Relaxed structures: Fd-3m LaRh2(111) on Fm-3m Cu(111)

3 cells of LaRh2(111) on 13 of Cu(111), with [11-2] along [3-41]; the film is strained by −2.6% and −2.6% in the plane and +2.4% along its normal. The learned potential PET-MAD placed the film on the substrate, for up to three pairs of terminations. DFT then relaxed up to 6 Å on each side of the interface, with the rest of the substrate held and the rest of the film rigid, and the same atoms of each slab alone.

The interface (78 Cu, 18 La and 36 Rh atoms), relaxed in r2SCAN+rVV10:
132
Lattice="-2.5239 8.7432 0 -6.3098 -6.5574 0 0 0 38.4" pbc="T T F"
Cu -6.309 -3.648 6.693
Cu -3.785 -3.648 6.693
Cu -7.571 -1.462 6.693
Cu -5.047 -1.462 6.693
Cu -2.523 -1.462 6.693
Cu -6.309 0.724 6.693
Cu -3.785 0.724 6.693
Cu -1.261 0.724 6.693
Cu -7.571 2.909 6.693
Cu -5.047 2.909 6.693
Cu -2.523 2.909 6.693
Cu -3.785 5.095 6.693
Cu -2.523 7.281 6.693
Cu -6.31 -5.106 8.721
Cu -5.048 -2.92 8.721
Cu -6.31 -0.734 8.721
Cu -3.786 -0.734 8.721
Cu -1.262 -0.734 8.721
Cu -7.572 1.452 8.721
Cu -5.048 1.452 8.721
Cu -2.524 1.452 8.721
Cu -6.31 3.638 8.721
Cu -3.786 3.638 8.721
Cu -1.262 3.638 8.721
Cu -5.048 5.823 8.721
Cu -2.524 5.823 8.721
Cu -5.043 -4.369 10.754
Cu -6.305 -2.184 10.754
Cu -3.781 -2.184 10.754
Cu -7.567 0.002 10.754
Cu -5.043 0.002 10.754
Cu -2.519 0.002 10.754
Cu -8.829 2.188 10.754
Cu -6.305 2.188 10.754
Cu -3.781 2.188 10.754
Cu -1.257 2.188 10.754
Cu -5.043 4.374 10.754
Cu -2.519 4.374 10.754
Cu -3.781 6.559 10.754
Cu -6.319 -3.624 12.818
Cu -3.798 -3.628 12.806
Cu -7.583 -1.453 12.818
Cu -5.044 -1.451 12.806
Cu -2.529 -1.444 12.802
Cu -6.314 0.735 12.792
Cu -3.791 0.744 12.803
Cu -1.277 0.734 12.806
Cu -7.584 2.929 12.795
Cu -5.053 2.934 12.792
Cu -2.524 2.928 12.818
Cu -3.796 5.126 12.806
Cu -2.53 7.296 12.804
Cu -6.36 -5.09 14.825
Cu -6.281 -0.724 14.818
Cu -7.568 1.483 14.82
Cu -5.066 1.509 14.82
Cu -6.336 3.664 14.834
Cu -3.798 3.718 14.819
Cu -5.065 -2.888 14.878
Cu -3.773 -0.685 14.854
Cu -1.277 -0.731 14.859
Cu -2.536 1.489 14.869
Cu -1.273 3.674 14.924
Cu -5.085 5.873 14.863
Cu -2.537 5.858 14.869
Cu -5.135 -4.412 16.823
Cu -7.467 -0.003 16.788
Cu -3.801 2.33 16.8
Cu -4.979 0.134 16.851
Cu -8.798 2.109 16.852
Cu -5.151 4.417 16.867
Cu -6.295 -2.146 17.014
Cu -3.815 -2.081 16.955
Cu -2.453 0.031 16.954
Cu -6.312 2.221 16.962
Cu -1.258 2.215 16.997
Cu -2.518 4.413 16.992
Cu -3.823 6.526 16.971
Rh -5.379 -0.829 19.087
Rh -0.463 0.869 19.082
Rh -4.037 4.543 19.086
La -4.503 -3.63 19.49
La -3.361 1.523 19.49
La -2.008 6.679 19.479
Rh -3.88 -1.06 21.206
Rh -5.813 0.773 21.237
Rh -7.675 2.619 21.167
Rh -2.61 4.057 21.247
Rh -6.433 -1.779 21.315
Rh -1.407 -0.285 21.265
Rh -0.757 2.259 21.316
Rh -5.149 3.337 21.253
Rh -4.505 5.91 21.278
La -4.525 -3.59 22.883
La -3.299 1.513 22.885
La -2.016 6.634 22.879
Rh -2.452 -1.387 23.53
Rh -6.241 2.252 23.499
Rh -1.193 3.709 23.542
La -5.39 -0.668 24.059
La -0.342 0.794 24.057
La -4.124 4.437 24.06
Rh -6.032 -3.211 25.758
Rh -3.5 -2.486 25.767
Rh -2.876 0.068 25.764
Rh -7.286 1.157 25.767
Rh -4.77 1.89 25.758
Rh -2.238 2.614 25.767
Rh -6.662 3.711 25.764
Rh -1.614 5.169 25.764
Rh -3.508 6.99 25.758
La -5.399 -0.664 27.406
La -0.351 0.793 27.406
La -4.137 4.436 27.406
Rh -4.558 -3.578 28.065
Rh -3.296 1.523 28.065
Rh -2.034 6.623 28.065
La -2.453 -1.391 28.518
La -6.239 2.252 28.518
La -1.191 3.71 28.518
Rh -5.617 -4.68 30.269
Rh -4.966 -2.104 30.264
Rh -6.847 -0.313 30.256
Rh -4.354 0.42 30.269
Rh -1.799 1.144 30.256
Rh -3.704 2.997 30.264
Rh -5.585 4.787 30.256
Rh -3.093 5.52 30.269
Rh -2.442 8.097 30.264
La -2.448 -1.386 31.76
La -6.234 2.257 31.76
La -1.186 3.714 31.76

The strained slab of Fd-3m LaRh2(111) alone (18 La and 36 Rh atoms), relaxed in r2SCAN+rVV10:
54
Lattice="-2.5239 8.7432 0 -6.3098 -6.5574 0 0 0 25.6" pbc="T T F"
Rh -5.391 -0.655 6.479
Rh -0.337 0.789 6.479
Rh -4.136 4.432 6.478
La -4.513 -3.593 6.758
La -3.266 1.515 6.758
La -1.991 6.626 6.758
Rh -3.872 -1.041 8.544
Rh -2.609 4.061 8.542
Rh -6.413 -1.765 8.604
Rh -1.364 -0.308 8.608
Rh -5.779 0.788 8.612
Rh -0.732 2.245 8.605
Rh -7.657 2.604 8.55
Rh -5.15 3.334 8.611
Rh -4.519 5.888 8.606
La -4.535 -3.581 10.232
La -3.269 1.518 10.232
La -2.01 6.617 10.232
Rh -2.441 -1.393 10.831
Rh -6.227 2.25 10.834
Rh -1.179 3.707 10.83
La -5.375 -0.668 11.399
La -0.326 0.789 11.399
La -4.113 4.432 11.399
Rh -6.018 -3.214 13.088
Rh -3.486 -2.489 13.097
Rh -2.861 0.065 13.094
Rh -7.272 1.154 13.097
Rh -4.756 1.886 13.088
Rh -2.224 2.611 13.097
Rh -6.647 3.708 13.094
Rh -1.6 5.165 13.094
Rh -3.494 6.986 13.088
La -5.385 -0.668 14.736
La -0.337 0.79 14.736
La -4.123 4.433 14.736
Rh -4.543 -3.581 15.395
Rh -3.281 1.519 15.395
Rh -2.02 6.619 15.395
La -2.439 -1.394 15.848
La -6.225 2.249 15.848
La -1.177 3.706 15.848
Rh -5.602 -4.684 17.599
Rh -4.952 -2.107 17.594
Rh -6.833 -0.316 17.586
Rh -4.34 0.417 17.599
Rh -1.785 1.141 17.586
Rh -3.69 2.993 17.594
Rh -5.571 4.784 17.586
Rh -3.078 5.517 17.599
Rh -2.428 8.093 17.594
La -2.434 -1.39 19.09
La -6.22 2.253 19.09
La -1.172 3.711 19.09

The interface (78 Cu, 18 La and 36 Rh atoms), relaxed in r2SCAN+rVV10:
132
Lattice="-2.5239 8.7432 0 -6.3098 -6.5574 0 0 0 40.32" pbc="T T F"
Cu -6.309 -3.648 7.442
Cu -3.785 -3.648 7.442
Cu -7.571 -1.462 7.442
Cu -5.047 -1.462 7.442
Cu -2.523 -1.462 7.442
Cu -6.309 0.724 7.442
Cu -3.785 0.724 7.442
Cu -1.261 0.724 7.442
Cu -7.571 2.909 7.442
Cu -5.047 2.909 7.442
Cu -2.523 2.909 7.442
Cu -3.785 5.095 7.442
Cu -2.523 7.281 7.442
Cu -6.31 -5.106 9.47
Cu -5.048 -2.92 9.47
Cu -6.31 -0.734 9.47
Cu -3.786 -0.734 9.47
Cu -1.262 -0.734 9.47
Cu -7.572 1.452 9.47
Cu -5.048 1.452 9.47
Cu -2.524 1.452 9.47
Cu -6.31 3.638 9.47
Cu -3.786 3.638 9.47
Cu -1.262 3.638 9.47
Cu -5.048 5.823 9.47
Cu -2.524 5.823 9.47
Cu -5.043 -4.369 11.502
Cu -6.305 -2.184 11.502
Cu -3.781 -2.184 11.502
Cu -7.567 0.002 11.502
Cu -5.043 0.002 11.502
Cu -2.519 0.002 11.502
Cu -8.829 2.188 11.502
Cu -6.305 2.188 11.502
Cu -3.781 2.188 11.502
Cu -1.257 2.188 11.502
Cu -5.043 4.374 11.502
Cu -2.519 4.374 11.502
Cu -3.781 6.559 11.502
Cu -2.528 7.298 13.545
Cu -6.314 -3.636 13.556
Cu -3.785 -3.625 13.551
Cu -7.574 -1.443 13.555
Cu -5.058 -1.441 13.554
Cu -2.529 -1.447 13.557
Cu -6.313 0.743 13.561
Cu -3.785 0.74 13.551
Cu -1.266 0.744 13.562
Cu -7.579 2.93 13.556
Cu -5.056 2.924 13.554
Cu -2.532 2.932 13.55
Cu -3.792 5.113 13.564
Cu -6.33 -5.077 15.625
Cu -5.06 -2.885 15.582
Cu -6.328 -0.684 15.616
Cu -3.815 -0.704 15.594
Cu -1.265 -0.705 15.589
Cu -7.6 1.487 15.593
Cu -5.037 1.475 15.595
Cu -2.541 1.516 15.595
Cu -6.327 3.691 15.585
Cu -3.821 3.662 15.603
Cu -1.27 3.667 15.586
Cu -5.057 5.863 15.623
Cu -2.537 5.871 15.592
Cu -2.509 0.054 17.537
Cu -6.295 2.211 17.533
Cu -6.29 -2.147 17.616
Cu -2.535 4.412 17.561
Cu -6.305 -6.524 17.717
Cu -5.049 -4.323 17.658
Cu -3.795 -2.155 17.66
Cu -7.564 0.045 17.699
Cu -5.04 0.041 17.721
Cu -1.258 2.221 17.699
Cu -5.041 4.413 17.693
Cu -3.773 6.593 17.696
Cu -3.78 2.226 17.754
La -6.579 2.92 20.249
La -1.493 4.392 20.239
La -2.78 -0.706 20.251
Rh -5.947 -3.983 21.924
Rh -3.449 -3.259 21.937
Rh -5.317 -1.451 21.922
Rh -0.272 0.007 21.911
Rh -7.238 0.382 21.937
Rh -4.687 1.116 21.924
Rh -2.188 1.843 21.938
Rh -4.054 3.651 21.904
Rh -3.422 6.215 21.919
La -2.803 -0.716 23.556
La -6.588 2.931 23.552
La -1.546 4.382 23.55
Rh -5.753 0.013 24.116
Rh -0.703 1.468 24.115
Rh -4.49 5.113 24.114
La -4.908 -2.901 24.742
La -3.646 2.198 24.74
La -2.381 7.297 24.739
Rh -5.542 -5.452 26.362
Rh -2.386 -2.173 26.368
Rh -6.796 -1.085 26.37
Rh -4.28 -0.352 26.362
Rh -1.748 0.373 26.37
Rh -6.172 1.47 26.368
Rh -1.124 2.927 26.368
Rh -5.534 4.016 26.37
Rh -3.018 4.748 26.362
La -4.909 -2.909 28.047
La -3.647 2.191 28.047
La -2.385 7.291 28.047
Rh -2.807 -0.72 28.618
Rh -6.593 2.923 28.618
Rh -1.545 4.38 28.618
La -5.752 0.005 29.288
La -0.704 1.463 29.288
La -4.49 5.106 29.288
Rh -4.486 -4.375 30.876
Rh -6.392 -2.545 30.864
Rh -3.85 -1.81 30.865
Rh -1.344 -1.088 30.864
Rh -3.224 0.725 30.876
Rh -7.635 1.833 30.865
Rh -5.13 2.555 30.864
Rh -2.588 3.291 30.865
Rh -1.962 5.825 30.876
La -5.751 0.002 32.746
La -0.703 1.459 32.746
La -4.489 5.102 32.746
Rh -4.91 -2.898 32.951
Rh -3.648 2.202 32.951
Rh -2.386 7.302 32.951

The strained slab of Fd-3m LaRh2(111) alone (18 La and 36 Rh atoms), relaxed in r2SCAN+rVV10:
54
Lattice="-2.5239 8.7432 0 -6.3098 -6.5574 0 0 0 25.6" pbc="T T F"
La -2.898 -0.643 6.526
La -6.687 3.005 6.526
La -1.635 4.462 6.526
Rh -5.883 -4.095 8.034
Rh -5.521 -1.507 7.99
Rh -0.474 -0.05 7.991
Rh -4.621 1.006 8.036
Rh -4.257 3.594 7.992
Rh -3.358 6.105 8.035
Rh -3.454 -3.106 8.081
Rh -7.24 0.539 8.082
Rh -2.192 1.994 8.083
La -2.81 -0.727 9.774
La -6.596 2.919 9.774
La -1.547 4.375 9.774
Rh -5.759 -0.004 10.248
Rh -0.712 1.453 10.248
Rh -4.497 5.096 10.247
La -4.914 -2.912 10.9
La -3.651 2.188 10.899
La -2.389 7.289 10.899
Rh -5.544 -5.455 12.51
Rh -2.388 -2.176 12.517
Rh -6.798 -1.088 12.519
Rh -4.282 -0.355 12.51
Rh -1.75 0.369 12.519
Rh -6.174 1.467 12.517
Rh -1.126 2.924 12.517
Rh -5.536 4.012 12.519
Rh -3.02 4.745 12.51
La -4.911 -2.913 14.196
La -3.649 2.187 14.196
La -2.387 7.288 14.196
Rh -2.809 -0.723 14.766
Rh -6.595 2.92 14.766
Rh -1.547 4.377 14.766
La -5.754 0.002 15.436
La -0.706 1.459 15.436
La -4.492 5.102 15.436
Rh -4.488 -4.379 17.024
Rh -6.394 -2.548 17.013
Rh -3.852 -1.813 17.013
Rh -1.346 -1.091 17.013
Rh -3.226 0.722 17.024
Rh -7.638 1.83 17.013
Rh -5.132 2.552 17.013
Rh -2.59 3.287 17.013
Rh -1.964 5.822 17.024
La -5.753 -0.001 18.894
La -0.705 1.456 18.894
La -4.491 5.099 18.894
Rh -4.912 -2.901 19.1
Rh -3.65 2.199 19.1
Rh -2.388 7.299 19.1
